Relaxed surfaces of TiPtSn (F-43m)

Miller indices refer to the conventional cell with roughly a = 6.2 Å. A slab's termination, or an adsorbate's site, needn't be the most stable one. Unless it was free, the lattice is the bulk crystal's, which may come from another functional.

A (110) slab (10 Pt, 10 Sn and 10 Ti atoms), relaxed in r2SCAN+rVV10 with the first 6 atoms held:
30
Lattice="4.3756 0 0 0 6.1881 0 0 0 34.3904" pbc="T T F"
Ti 0 0 16.101
Pt 2.188 1.547 16.101
Sn 0 3.094 16.101
Sn 2.188 0 18.289
Ti 2.188 3.094 18.289
Pt 0 4.641 18.289
Sn 0 3.305 7.145
Ti 0 0.103 7.545
Pt 2.188 1.599 7.559
Ti 2.188 3.09 9.527
Pt 0 4.666 9.571
Sn 2.188 6.157 9.622
Sn 0 3.091 11.736
Ti 0 0.008 11.763
Pt 2.188 1.544 11.766
Ti 2.188 3.093 13.922
Pt 0 4.642 13.923
Sn 2.188 6.178 13.935
Pt 2.188 1.548 20.467
Sn 0 3.084 20.456
Ti 0 6.187 20.468
Ti 2.188 3.102 22.627
Pt 0 4.638 22.624
Sn 2.188 6.185 22.654
Pt 2.188 1.572 24.819
Sn 0 3.063 24.768
Ti 0 6.184 24.864
Ti 2.188 3.197 26.845
Pt 0 4.693 26.831
Sn 2.188 0.211 27.245
